Relaxed point defects in TePr2O2 (I4/mmm)

Each is one defect in a periodic cell, named by the atoms that it adds and removes. Nearby atoms may have rearranged, and its site needn't be the most stable one. Unless it was free, the lattice is the bulk crystal's, which may come from another functional.

Te in place of one Pr atom (O24Pr23Te13, charge -3), loosely relaxed in r2SCAN:
60
Lattice="8.1946 -8.1946 0 10.2433 2.0487 -6.5316 10.2433 2.0487 6.5316" pbc="T T T"
Pr 12.33 -4.056 -4.389
Pr 16.431 -4.138 -4.447
Pr 12.246 0.042 -4.444
Pr 16.346 -0.048 -4.389
O 16.195 -6.16 -3.5
O 18.455 -3.893 -3.51
O 10.227 -0.187 -3.487
O 12.493 2.067 -3.504
O 12.329 -6.128 -3.246
O 10.257 -4.06 -3.24
O 14.354 -4.082 -3.229
O 16.367 -2.068 -3.226
O 12.307 -2.032 -3.23
O 14.321 -0.022 -3.226
O 18.423 -0.044 -3.237
O 16.35 2.028 -3.241
Pr 14.431 -6.171 -2.115
Pr 10.26 -6.127 -2.098
Pr 6.14 -2.054 -2.087
Pr 18.469 -2.146 -2.114
Pr 10.215 -1.956 -2.112
Pr 14.338 -2.05 -2.074
Pr 22.547 -2.042 -2.084
Pr 18.42 2.028 -2.097
Pr 14.247 2.074 -2.114
Te 18.433 -6.12 -1.04
Te 8.245 -4.154 -0.083
Te 24.638 -4.152 -0.077
Te 4.043 0.044 -0.073
Te 20.447 0.062 -0.074
Te 16.412 -4.122 -0.04
Te 12.357 -4.044 0.017
Te 16.325 -0.062 0.015
Te 12.28 0.018 -0.031
Te 20.772 -3.791 0.117
Te 7.904 -0.303 0.122
Pr 10.224 -6.17 2.056
Pr 14.319 -6.183 2.091
Pr 10.212 -2.074 2.09
Pr 14.337 -2.048 2.099
Pr 18.468 -2.026 2.089
Pr 10.244 2.045 2.082
Pr 14.363 2.079 2.09
Pr 18.463 2.073 2.055
O 16.369 -6.165 3.246
O 14.368 -4.097 3.239
O 18.453 -4.078 3.236
O 16.386 -2.074 3.247
O 10.229 -0.023 3.24
O 14.317 0 3.242
O 12.311 2.063 3.246
O 12.319 -6.105 3.264
O 10.291 -4.073 3.261
O 12.297 -2.023 3.253
O 18.398 -0.021 3.256
O 16.367 2.01 3.261
Pr 16.406 -4.114 4.428
Pr 12.279 0.018 4.431
Te 18.44 -6.144 6.442
Te 14.341 -2.05 6.517

Te in place of one Pr atom (O24Pr23Te13, charge -5), relaxed in r2SCAN:
60
Lattice="8.1946 -8.1946 0 10.2433 2.0487 -6.5316 10.2433 2.0487 6.5316" pbc="T T T"
Te 14.346 -2.044 -6.518
Pr 16.39 -4.094 -4.503
Pr 12.295 -0.005 -4.52
Pr 12.331 -4.051 -4.339
Pr 16.34 -0.043 -4.337
O 16.149 -6.144 -3.65
O 10.242 -0.247 -3.683
O 12.541 2.048 -3.684
O 18.433 -3.847 -3.646
O 12.361 -6.131 -3.224
O 14.362 -4.069 -3.186
O 22.513 -4.071 -3.233
O 10.255 -4.025 -3.215
O 16.355 -2.069 -3.186
O 20.517 -2.062 -3.24
O 8.167 -2.026 -3.244
O 12.318 -2.02 -3.187
O 18.424 -0.071 -3.215
O 6.159 -0.024 -3.239
O 14.309 -0.032 -3.183
O 16.31 2.036 -3.212
Pr 10.259 -6.126 -2.14
Pr 14.534 -6.148 -2.098
Pr 18.444 -2.235 -2.094
Pr 10.237 -1.825 -2.096
Pr 14.119 2.05 -2.096
Pr 18.421 2.034 -2.142
Pr 22.516 -2.071 -2.015
Pr 6.169 -2.025 -2.023
Pr 14.338 -2.049 -1.971
Te 10.287 2.014 -1.221
Te 8.185 -4.115 -0.111
Te 24.595 -4.101 -0.101
Te 4.09 -0.006 -0.111
Te 20.487 0.025 -0.116
Te 12.223 -4.181 0.02
Te 16.463 0.071 0.014
Te 16.162 -3.867 0.169
Te 20.737 -3.825 0.166
Te 7.956 -0.253 0.157
Te 12.537 -0.253 0.186
Pr 10.244 2.046 1.896
Pr 10.228 -6.151 1.988
Pr 18.44 2.062 1.981
Pr 14.28 -6.163 2.118
Pr 10.235 -2.105 2.114
Pr 18.452 -1.993 2.115
Pr 14.395 2.058 2.111
Pr 14.345 -2.058 2.199
O 16.38 -6.168 3.181
O 18.456 -4.09 3.176
O 10.229 -0.008 3.176
O 12.301 2.065 3.182
O 14.339 -4.132 3.334
O 12.268 -2.054 3.343
O 16.422 -2.049 3.34
O 14.347 0.027 3.328
Pr 16.437 -4.144 4.403
Pr 12.252 0.044 4.399
Te 18.436 -6.144 6.366

Te in place of one Pr atom (O24Pr23Te13, charge -2, atomic moments summing to 0.6 μB), relaxed in r2SCAN:
60
Lattice="8.1946 -8.1946 0 10.2433 2.0487 -6.5316 10.2433 2.0487 6.5316" pbc="T T T"
Pr 16.442 -4.148 -4.433
Pr 12.238 0.05 -4.433
O 16.208 -6.158 -3.441
O 18.454 -3.91 -3.438
O 10.229 -0.177 -3.43
O 12.478 2.063 -3.443
O 12.305 -6.134 -3.271
O 10.253 -4.085 -3.265
O 14.337 -4.081 -3.26
O 12.307 -2.052 -3.263
O 16.372 -2.046 -3.263
O 14.34 -0.019 -3.261
O 18.427 -0.015 -3.268
O 16.375 2.035 -3.271
Pr 14.389 -6.157 -2.127
Pr 10.261 -6.127 -2.09
Pr 6.142 -2.053 -2.094
Pr 18.453 -2.094 -2.124
Pr 10.23 -2 -2.123
Pr 14.34 -2.047 -2.112
Pr 22.544 -2.043 -2.09
Pr 18.419 2.03 -2.091
Pr 14.293 2.059 -2.126
Te 18.43 -6.141 -0.977
Te 8.227 -4.108 -0.064
Te 16.393 -4.101 -0.068
Te 24.588 -4.125 -0.058
Te 4.092 0.023 -0.059
Te 12.298 0 -0.06
Te 20.459 0.015 -0.061
Te 12.355 -4.05 0.009
Te 20.648 -3.925 0.048
Te 16.33 -0.054 0.01
Te 8.033 -0.17 0.055
Pr 10.21 -6.18 2.082
Pr 14.322 -6.165 2.088
Pr 6.117 -2.079 2.097
Pr 10.228 -2.067 2.088
Pr 14.338 -2.05 2.101
Pr 18.455 -2.033 2.087
Pr 22.561 -2.022 2.1
Pr 10.243 2.045 2.12
Pr 14.357 2.064 2.088
Pr 18.472 2.083 2.083
O 14.363 -4.093 3.244
O 16.383 -2.07 3.249
O 14.321 -0.005 3.244
O 16.37 -6.154 3.267
O 12.32 -6.108 3.265
O 10.286 -4.068 3.259
O 18.445 -4.081 3.26
O 12.3 -2.027 3.255
O 10.237 -0.02 3.263
O 18.401 -0.027 3.255
O 16.362 2.01 3.262
O 12.309 2.054 3.268
Pr 16.393 -4.101 4.451
Pr 12.291 0.005 4.453
Te 18.438 -6.145 6.453
Te 14.343 -2.05 6.499

Te in place of one Pr atom (O24Pr23Te13, charge -4, atomic moments summing to 0.6 μB), relaxed in r2SCAN:
60
Lattice="8.1946 -8.1946 0 10.2433 2.0487 -6.5316 10.2433 2.0487 6.5316" pbc="T T T"
Pr 16.405 -4.112 -4.477
Pr 12.273 0.015 -4.47
Pr 12.334 -4.057 -4.362
Pr 16.347 -0.046 -4.363
O 16.169 -6.15 -3.573
O 18.442 -3.867 -3.576
O 10.239 -0.216 -3.551
O 12.517 2.055 -3.569
O 12.346 -6.135 -3.23
O 14.358 -4.073 -3.2
O 10.254 -4.05 -3.228
O 16.361 -2.066 -3.201
O 12.317 -2.033 -3.203
O 18.427 -0.056 -3.225
O 14.322 -0.029 -3.2
O 16.336 2.035 -3.229
Pr 14.476 -6.16 -2.104
Pr 10.257 -6.133 -2.12
Pr 18.456 -2.182 -2.102
Pr 22.535 -2.054 -2.051
Pr 6.152 -2.043 -2.056
Pr 10.227 -1.923 -2.101
Pr 18.425 2.034 -2.118
Pr 14.21 2.062 -2.102
Pr 14.34 -2.048 -2.012
Te 18.426 -6.122 -1.162
Te 8.2 -4.136 -0.098
Te 24.619 -4.115 -0.093
Te 4.066 0.007 -0.09
Te 20.478 0.049 -0.094
Te 12.253 -4.135 0.016
Te 16.421 0.03 0.017
Te 16.246 -3.96 0.088
Te 20.757 -3.814 0.127
Te 7.94 -0.275 0.129
Te 12.429 -0.135 0.089
Pr 10.227 -6.166 2.024
Pr 10.242 2.044 1.97
Pr 18.459 2.066 2.027
Pr 14.302 -6.167 2.1
Pr 10.226 -2.089 2.1
Pr 14.338 -2.051 2.123
Pr 18.454 -2.012 2.097
Pr 14.38 2.066 2.099
O 16.379 -6.164 3.207
O 18.452 -4.09 3.198
O 10.23 -0.011 3.203
O 12.3 2.063 3.206
O 12.298 -6.114 3.282
O 10.283 -4.093 3.278
O 14.35 -4.109 3.282
O 16.398 -2.058 3.289
O 12.284 -2.04 3.295
O 14.334 0.011 3.282
O 18.405 -0.006 3.274
O 16.386 2.016 3.279
Pr 16.417 -4.124 4.409
Pr 12.267 0.029 4.411
Te 10.248 2.05 6.401
Te 14.342 -2.048 6.529

Pr in place of one O atom (O23Pr25Te12, charge +1, atomic moments summing to 1.3 μB), loosely relaxed in r2SCAN:
60
Lattice="8.1946 -8.1946 0 10.2433 2.0487 -6.5316 10.2433 2.0487 6.5316" pbc="T T T"
Pr 16.362 -4.127 -4.952
Pr 12.382 -0.072 -4.58
O 10.326 -0.168 -3.426
O 12.363 2 -3.402
O 16.502 -6.173 -3.275
O 12.352 -2.086 -3.303
O 14.378 -0.022 -3.308
O 16.386 2.029 -3.264
O 14.478 -4.134 -3.212
O 22.497 -4.099 -3.221
O 16.506 -2.096 -3.205
O 8.21 -2.041 -3.248
Pr 14.256 -6.278 -2.12
Pr 10.255 -6.14 -2.093
Pr 10.275 -2.122 -2.128
Pr 14.302 -1.975 -2.08
Pr 22.495 -2.03 -2.058
Pr 18.65 -1.747 -2.092
Pr 10.481 1.686 -2.142
Pr 14.36 2.028 -2.115
Pr 18.45 2.094 -2.084
Pr 16.697 -4.169 -2.01
Pr 6.161 -2.022 -2.049
Te 20.143 -4.149 -0.178
Te 8.251 0.11 -0.058
Te 4.101 -4.074 -0.003
Te 8.221 -4.06 0.022
Te 12.281 -4.12 -0.034
Te 24.45 -4.121 0.001
Te 0.017 -0.007 0.004
Te 4.132 0.016 -0.003
Te 12.387 -0.028 -0.013
Te 16.463 -0.006 -0.034
Te 20.544 -0.007 0.007
Te 16.203 -4.013 0.786
Pr 10.307 -6.143 2.025
Pr 10.301 -1.972 2
Pr 18.407 -6.093 2.113
Pr 6.186 -2.081 2.076
Pr 22.624 -2.059 2.09
Pr 18.419 -2.039 2.125
Pr 14.324 2.015 2.051
Pr 18.455 2.023 2.053
Pr 14.298 -6.138 2.155
Pr 14.296 -2.003 2.204
O 10.271 -4.059 3.155
O 22.531 -4.119 3.202
O 20.531 -2.068 3.216
O 8.254 -1.921 3.152
O 10.255 0.043 3.244
O 16.391 2.017 3.2
O 12.292 2.078 3.242
O 16.364 -6.151 3.336
O 18.457 -4.065 3.342
O 12.247 -2.004 3.313
O 14.328 0.055 3.312
O 14.256 -4.079 3.387
O 16.374 -1.975 3.367
Pr 16.367 -4.065 4.461
Pr 12.263 0.055 4.454

Pr in place of one O atom (O23Pr25Te12, charge +3), loosely relaxed in r2SCAN:
60
Lattice="8.1946 -8.1946 0 10.2433 2.0487 -6.5316 10.2433 2.0487 6.5316" pbc="T T T"
Pr 16.25 -4.131 -5.02
Pr 12.385 -0.075 -4.555
O 10.336 -0.166 -3.362
O 12.336 1.976 -3.351
O 8.21 -2.052 -3.255
O 12.357 -2.102 -3.282
O 14.387 -0.046 -3.281
O 16.514 -6.153 -3.172
O 14.54 -4.132 -3.211
O 22.488 -4.098 -3.232
O 16.531 -2.11 -3.121
Pr 16.841 -4.152 -2.195
Pr 14.22 -6.27 -2.053
Pr 10.228 -6.152 -2.092
Pr 10.259 -2.166 -2.107
Pr 6.159 -2.039 -2.055
Pr 22.519 -2.024 -2.081
Pr 14.372 2.033 -2.112
Pr 18.455 2.148 -2.091
Pr 14.268 -1.977 -2.035
Pr 18.692 -1.644 -1.99
Pr 10.516 1.603 -2.039
Te 20.177 -4.135 -0.203
Te 4.132 -4.088 -0.007
Te 8.174 -4.112 0.034
Te 12.245 -4.126 -0.03
Te 24.469 -4.081 -0.009
Te 28.633 -4.097 0.012
Te 4.091 -0.009 0.012
Te 8.236 0.032 -0.032
Te 12.389 -0.038 0.007
Te 20.585 0.019 0.036
Te 16.457 0.056 -0.009
Te 16.177 -4.015 0.565
Pr 10.296 -1.975 2.007
Pr 10.268 -6.148 2.069
Pr 14.275 -6.145 2.116
Pr 18.422 -6.11 2.077
Pr 22.598 -2.064 2.096
Pr 6.191 -2.048 2.093
Pr 18.424 -2.036 2.09
Pr 14.34 2.026 2.069
Pr 18.454 2.002 2.087
Pr 14.294 -1.989 2.165
O 10.244 -4.052 3.2
O 22.542 -4.109 3.235
O 20.518 -2.083 3.206
O 8.257 -1.921 3.21
O 10.254 0.051 3.239
O 12.292 2.081 3.227
O 16.403 2.051 3.247
O 16.36 -6.128 3.263
O 14.28 -4.076 3.311
O 18.445 -4.072 3.275
O 12.256 -2.004 3.299
O 16.377 -1.993 3.302
O 6.144 -0.008 3.258
O 14.337 0.056 3.303
Pr 16.381 -4.063 4.373
Pr 12.266 0.058 4.436

Pr in place of one O atom (O23Pr25Te12, charge +5), relaxed in r2SCAN:
60
Lattice="8.1946 -8.1946 0 10.2433 2.0487 -6.5316 10.2433 2.0487 6.5316" pbc="T T T"
Te 18.313 -6.076 -6.429
Pr 15.987 -4.078 -5.138
Pr 12.378 -0.063 -4.515
O 12.321 -6.142 -3.265
O 14.589 -4.134 -3.287
O 22.485 -4.104 -3.272
O 8.219 -2.078 -3.255
O 12.372 -2.134 -3.256
O 20.362 -2.062 -3.292
O 10.344 -0.228 -3.312
O 14.398 -0.05 -3.276
O 12.223 2.022 -3.294
O 6.204 0.031 -3.249
O 16.642 -6.1 -3.066
O 16.635 -2.179 -3.127
Pr 17.271 -4.138 -2.275
Pr 10.223 -6.172 -2.108
Pr 10.26 -2.257 -2.089
Pr 6.172 -2.042 -2.063
Pr 14.34 -2.025 -2.064
Pr 22.498 -2.034 -2.108
Pr 14.357 2.033 -2.118
Pr 14.297 -6.211 -2.042
Pr 18.697 -1.396 -1.812
Pr 10.549 1.346 -1.82
Te 20.067 -4.12 -0.327
Te 12.224 -4.144 -0.019
Te 24.379 -4.086 -0.034
Te 4.079 -0.006 0.022
Te 8.203 -0.034 0.009
Te 16.455 0.109 0.018
Te 8.132 -4.175 0.081
Te 12.475 -0.107 0.063
Te 20.64 0.069 0.086
Te 16.051 -4.02 0.301
Pr 10.371 -6.15 1.987
Pr 10.267 -1.985 2.018
Pr 14.28 -6.149 2.084
Pr 18.434 -6.122 2.064
Pr 22.553 -2.07 2.103
Pr 6.201 -2.027 2.094
Pr 18.4 -2.035 2.069
Pr 14.38 2.034 2.112
Pr 18.486 2.013 2.132
Pr 14.282 -1.994 2.167
O 16.361 -6.094 3.202
O 18.424 -4.082 3.214
O 20.489 -2.117 3.181
O 8.243 -1.858 3.237
O 12.292 2.083 3.216
O 14.275 -4.086 3.277
O 12.228 -2.019 3.296
O 16.376 -2.008 3.261
O 6.134 0.015 3.259
O 14.346 0.05 3.318
O 10.244 0.067 3.251
Pr 16.38 -4.054 4.334
Pr 12.264 0.058 4.433
Pr 8.196 0.188 4.441
Te 14.31 -1.988 6.458

Pr in place of one O atom (O23Pr25Te12, charge -1), loosely relaxed in r2SCAN:
60
Lattice="8.1946 -8.1946 0 10.2433 2.0487 -6.5316 10.2433 2.0487 6.5316" pbc="T T T"
Pr 16.388 -4.12 -4.957
Pr 12.413 -0.104 -4.544
Pr 12.437 -4.119 -4.381
O 10.326 -0.228 -3.462
O 12.353 1.943 -3.358
O 16.529 -6.18 -3.311
O 16.504 -2.063 -3.316
O 14.399 -0.047 -3.272
O 12.353 -6.146 -3.238
O 14.558 -4.13 -3.176
O 22.442 -4.093 -3.154
O 12.402 -2.117 -3.243
O 16.354 2.033 -3.246
Pr 10.251 -6.132 -2.093
Pr 17.134 -4.121 -2.1
Pr 10.279 -2.161 -2.146
Pr 6.179 -2.031 -2.069
Pr 18.56 -1.606 -2.073
Pr 10.414 1.567 -2.1
Pr 14.325 2.006 -2.079
Pr 18.437 2.116 -2.104
Pr 14.432 -6.207 -2.041
Pr 14.441 -2.04 -2.031
Pr 22.455 -2.004 -2.037
Te 20.121 -4.152 -0.216
Te 8.248 0.003 -0.05
Te 8.196 -4.069 -0.024
Te 12.163 -4.118 0
Te 24.422 -4.099 0
Te 4.148 0.024 0.008
Te 12.411 -0.031 0.029
Te 16.45 0.023 -0.003
Te 20.552 -0.021 0.027
Te 15.99 -4.079 0.569
Pr 6.149 -2.055 2.03
Pr 10.303 -1.968 1.988
Pr 18.452 2.02 2.035
Pr 10.2 -6.139 2.147
Pr 18.38 -6.081 2.072
Pr 18.388 -2.077 2.06
Pr 14.364 2.061 2.107
Pr 14.222 -6.132 2.194
Pr 14.284 -2.01 2.209
O 8.234 -1.856 3.09
O 10.25 -3.993 3.194
O 20.524 -2.093 3.178
O 18.449 -0.03 3.241
O 10.248 0.073 3.233
O 16.43 2.039 3.242
O 12.291 2.106 3.229
O 16.336 -6.14 3.305
O 18.431 -4.076 3.293
O 12.238 -1.98 3.321
O 16.364 -1.995 3.325
O 14.343 0.07 3.32
O 14.223 -4.073 3.396
Pr 16.343 -4.068 4.47
Pr 12.26 0.076 4.452
Te 14.31 -2.015 6.499
Te 10.269 2.014 6.502

Pr in place of one O atom (O23Pr25Te12, charge +2, atomic moments summing to 0.6 μB), loosely relaxed in r2SCAN:
60
Lattice="8.1946 -8.1946 0 10.2433 2.0487 -6.5316 10.2433 2.0487 6.5316" pbc="T T T"
Pr 16.351 -4.123 -5.11
Pr 12.391 -0.078 -4.566
O 10.347 -0.151 -3.358
O 12.367 1.969 -3.353
O 12.358 -2.099 -3.289
O 14.394 -0.052 -3.285
O 16.51 -6.199 -3.192
O 14.515 -4.14 -3.205
O 22.497 -4.1 -3.225
O 8.209 -2.039 -3.247
O 16.527 -2.108 -3.111
Pr 16.813 -4.202 -2.231
Pr 14.208 -6.268 -2.074
Pr 10.223 -6.145 -2.091
Pr 10.266 -2.155 -2.111
Pr 6.147 -2.029 -2.054
Pr 22.52 -2.024 -2.072
Pr 10.542 1.63 -2.054
Pr 14.388 2.031 -2.105
Pr 18.45 2.139 -2.083
Pr 14.279 -1.992 -2.048
Pr 18.677 -1.699 -2.003
Te 20.203 -4.155 -0.166
Te 8.22 -4.05 0.01
Te 12.24 -4.131 -0.024
Te 24.436 -4.122 -0.012
Te 4.075 -4.042 -0.016
Te 12.386 -0.052 -0.002
Te 4.117 0.01 0.009
Te 20.555 0.003 0.025
Te 8.242 0.063 -0.034
Te 16.451 0.053 -0.006
Te 16.176 -3.983 0.582
Pr 10.292 -1.974 2.017
Pr 10.27 -6.149 2.085
Pr 14.287 -6.135 2.123
Pr 18.404 -6.094 2.093
Pr 6.196 -2.071 2.099
Pr 22.612 -2.065 2.091
Pr 18.412 -2.033 2.111
Pr 14.321 2.027 2.054
Pr 18.453 2.014 2.08
Pr 14.29 -1.991 2.174
O 22.528 -4.112 3.228
O 10.254 -4.049 3.204
O 20.521 -2.076 3.21
O 8.257 -1.937 3.226
O 10.245 0.055 3.243
O 16.388 2.048 3.233
O 12.28 2.084 3.231
O 16.354 -6.131 3.284
O 14.26 -4.073 3.32
O 18.44 -4.064 3.297
O 12.247 -1.998 3.303
O 16.368 -1.974 3.321
O 6.151 -0.015 3.255
O 14.323 0.061 3.301
Pr 16.349 -4.056 4.42
Pr 12.261 0.061 4.445
Te 10.269 2.016 6.525

Pr in place of one O atom (O23Pr25Te12, charge +4, atomic moments summing to 0.4 μB), loosely relaxed in r2SCAN:
60
Lattice="8.1946 -8.1946 0 10.2433 2.0487 -6.5316 10.2433 2.0487 6.5316" pbc="T T T"
Te 18.356 -6.126 -6.489
Pr 16.124 -4.147 -5.111
Pr 12.396 -0.081 -4.54
O 12.375 -2.125 -3.265
O 10.35 -0.203 -3.345
O 14.399 -0.055 -3.276
O 6.178 0.011 -3.271
O 12.311 1.972 -3.328
O 14.616 -4.136 -3.221
O 22.481 -4.101 -3.236
O 8.216 -2.066 -3.248
O 16.571 -6.14 -3.148
O 16.582 -2.116 -3.109
Pr 16.972 -4.139 -2.222
Pr 10.224 -6.159 -2.096
Pr 10.262 -2.207 -2.094
Pr 6.164 -2.041 -2.056
Pr 22.511 -2.019 -2.088
Pr 14.371 2.027 -2.111
Pr 14.252 -6.26 -2.04
Pr 14.303 -1.99 -2.032
Pr 10.536 1.5 -1.97
Pr 18.705 -1.532 -1.924
Te 20.114 -4.131 -0.266
Te 12.22 -4.134 -0.023
Te 24.423 -4.085 -0.025
Te 12.42 -0.055 0.029
Te 4.081 -0.011 0.019
Te 8.232 0.006 -0.022
Te 16.457 0.086 0.004
Te 8.142 -4.151 0.058
Te 20.616 0.041 0.062
Te 16.103 -4.018 0.472
Pr 10.294 -1.969 2.008
Pr 10.292 -6.148 2.072
Pr 14.262 -6.148 2.103
Pr 18.425 -6.113 2.066
Pr 22.577 -2.067 2.105
Pr 6.199 -2.043 2.092
Pr 18.413 -2.032 2.077
Pr 14.354 2.03 2.089
Pr 18.471 1.998 2.105
Pr 14.282 -1.983 2.166
O 16.354 -6.113 3.231
O 10.211 -4.052 3.217
O 18.435 -4.074 3.243
O 20.508 -2.097 3.194
O 8.257 -1.887 3.213
O 10.252 0.064 3.244
O 12.291 2.087 3.22
O 14.271 -4.076 3.295
O 22.558 -4.099 3.252
O 12.247 -1.998 3.302
O 16.373 -1.993 3.281
O 6.139 0.001 3.256
O 14.339 0.058 3.312
Pr 16.377 -4.056 4.337
Pr 8.206 0.139 4.435
Pr 12.263 0.067 4.438
Te 14.348 -2.031 6.502

Pr in place of one Te atom (O24Pr25Te11, charge +1, atomic moments summing to 1.9 μB), loosely relaxed in r2SCAN:
60
Lattice="8.1946 -8.1946 0 10.2433 2.0487 -6.5316 10.2433 2.0487 6.5316" pbc="T T T"
Pr 16.364 -4.084 -4.333
Pr 20.504 -4.069 -4.321
Pr 12.295 -0.016 -4.331
O 16.366 -6.158 -3.173
O 14.317 -4.088 -3.193
O 18.436 -4.082 -3.162
O 22.575 -4.083 -3.199
O 8.162 -2.102 -3.197
O 12.292 -2.062 -3.197
O 16.376 -2.031 -3.2
O 20.495 -1.998 -3.201
O 6.082 -0.019 -3.195
O 10.22 -0.015 -3.163
O 14.347 -0.006 -3.197
O 12.294 2.057 -3.17
Pr 18.402 2.023 -2.208
Pr 14.308 -6.147 -2.054
Pr 6.089 -2.093 -2.096
Pr 10.233 -2.074 -2.056
Pr 18.43 -2.022 -2.053
Pr 22.571 -2.004 -2.096
Pr 14.354 2.052 -2.054
Pr 18.428 -6.146 -2.024
Pr 14.334 -2.046 -2.014
Te 8.202 -4.547 0.003
Te 12.288 -4.089 -0.001
Te 16.42 -4.144 -0.004
Te 25.027 -4.12 -0.009
Pr 28.673 -4.097 0
Te 20.646 -3.941 -0.016
Te 8.012 -0.154 0.008
Te 3.635 0.023 0.003
Te 12.241 0.048 -0.002
Te 16.375 -0.004 -0.004
Te 20.46 0.448 -0.01
Pr 18.428 -6.146 2.025
Pr 14.327 -2.05 2.015
Pr 14.307 -6.149 2.055
Pr 6.092 -2.092 2.098
Pr 10.232 -2.075 2.054
Pr 18.428 -2.023 2.057
Pr 22.573 -2.005 2.097
Pr 14.353 2.05 2.055
Pr 18.395 2.015 2.209
O 16.367 -6.153 3.171
O 14.315 -4.09 3.199
O 18.441 -4.082 3.164
O 22.579 -4.078 3.198
O 8.168 -2.098 3.205
O 12.286 -2.065 3.204
O 16.369 -2.035 3.199
O 20.5 -1.996 3.199
O 6.087 -0.012 3.202
O 10.225 -0.014 3.164
O 14.344 -0.008 3.196
O 12.295 2.061 3.174
Pr 16.367 -4.082 4.333
Pr 20.508 -4.064 4.324
Pr 12.296 -0.011 4.335
Te 14.333 -2.048 6.528

Pr in place of one Te atom (O24Pr25Te11, charge +3, atomic moments summing to 1 μB), relaxed in r2SCAN:
60
Lattice="8.1946 -8.1946 0 10.2433 2.0487 -6.5316 10.2433 2.0487 6.5316" pbc="T T T"
Te 14.342 -2.047 -6.519
Pr 18.44 -6.144 -5.45
Pr 16.233 -3.943 -4.383
Pr 12.439 -0.152 -4.386
O 16.443 -6.157 -3.438
O 18.45 -4.148 -3.433
O 10.227 0.053 -3.43
O 12.237 2.063 -3.433
O 14.292 -4.078 -3.175
O 22.627 -4.051 -3.182
O 8.145 -2.137 -3.189
O 12.305 -2.089 -3.175
O 16.374 -2.002 -3.178
O 20.533 -1.956 -3.189
O 6.05 -0.042 -3.184
O 14.382 -0.016 -3.178
Pr 10.264 -6.121 -2.195
Pr 14.357 -6.151 -2.118
Pr 18.44 -6.14 -2.099
Pr 6.062 -2.124 -2.076
Pr 18.45 -2.065 -2.119
Pr 10.226 -2.026 -2.115
Pr 22.617 -1.966 -2.075
Pr 14.324 2.057 -2.121
Pr 14.34 -2.046 -1.952
Te 16.467 -4.177 -0.057
Te 12.211 0.082 -0.06
Te 8.202 -4.629 0.007
Te 12.312 -4.079 -0.008
Te 25.122 -4.105 0.01
Te 20.647 -3.942 -0.04
Te 8.03 -0.158 -0.038
Te 3.556 0.015 0.005
Te 16.37 -0.009 0.004
Te 20.477 0.531 0.006
Pr 18.437 -6.145 1.992
Pr 14.338 -2.048 2.019
Pr 14.355 -6.129 2.052
Pr 6.131 -2.061 2.109
Pr 18.418 -2.062 2.052
Pr 10.259 -2.033 2.052
Pr 22.543 -2.033 2.11
Pr 18.26 1.878 2.15
Pr 14.321 2.033 2.05
Pr 10.421 -5.97 2.153
O 16.398 -6.154 3.178
O 14.352 -4.079 3.207
O 18.449 -4.105 3.171
O 22.578 -4.09 3.198
O 8.188 -2.089 3.207
O 16.372 -2.056 3.209
O 12.305 -2.037 3.211
O 20.489 -2 3.207
O 6.105 -0.003 3.2
O 10.235 0.01 3.172
O 14.328 -0.013 3.204
O 12.28 2.063 3.18
Pr 16.397 -4.101 4.346
Pr 8.175 -0.017 4.336
Pr 12.285 0.01 4.348

Pr in place of one Te atom (O24Pr25Te11, charge +5), loosely relaxed in r2SCAN:
60
Lattice="8.1946 -8.1946 0 10.2433 2.0487 -6.5316 10.2433 2.0487 6.5316" pbc="T T T"
Te 14.33 -2.048 -6.503
Pr 18.435 -6.138 -5.633
Pr 16.233 -3.954 -4.289
Pr 12.422 -0.151 -4.287
O 16.447 -6.161 -3.37
O 18.439 -4.16 -3.368
O 10.219 0.057 -3.359
O 12.211 2.062 -3.375
O 20.522 -1.943 -3.15
O 14.287 -4.074 -3.137
O 22.632 -4.056 -3.147
O 8.137 -2.155 -3.147
O 12.301 -2.093 -3.137
O 16.361 -2.004 -3.143
O 6.028 -0.043 -3.143
O 14.375 -0.023 -3.143
Pr 14.338 -6.147 -2.082
Pr 18.431 -2.053 -2.082
Pr 10.227 -2.043 -2.076
Pr 14.325 2.047 -2.086
Pr 18.429 -6.145 -2.033
Pr 14.333 -2.047 -1.903
Te 16.448 -4.161 -0.056
Te 12.216 0.068 -0.056
Te 8.195 -4.938 0.002
Te 12.251 -4.131 -0.01
Te 25.431 -4.106 0.008
Te 20.679 -3.899 -0.046
Te 7.981 -0.196 -0.034
Te 3.235 0.009 0.008
Te 16.408 0.032 -0.006
Te 20.469 0.855 0.004
Pr 14.338 -6.128 2.04
Pr 18.428 -6.146 1.967
Pr 18.408 -2.056 2.043
Pr 10.25 -2.042 2.04
Pr 14.329 -2.05 1.979
Pr 14.324 2.03 2.04
Pr 6.1 -2.085 2.118
Pr 22.561 -2.014 2.119
Pr 10.409 -5.969 2.253
Pr 18.253 1.872 2.253
O 10.223 0.008 3.149
O 16.388 -6.158 3.156
O 14.327 -4.078 3.175
O 18.442 -4.107 3.152
O 22.603 -4.086 3.173
O 8.172 -2.121 3.182
O 12.298 -2.053 3.179
O 16.36 -2.046 3.178
O 20.49 -1.972 3.18
O 6.064 -0.01 3.173
O 14.334 -0.019 3.173
O 12.273 2.065 3.157
Pr 16.369 -4.084 4.273
Pr 20.525 -4.05 4.261
Pr 8.141 -0.042 4.261
Pr 12.295 -0.009 4.272
Pr 12.384 -3.997 4.452
Pr 16.278 -0.098 4.453
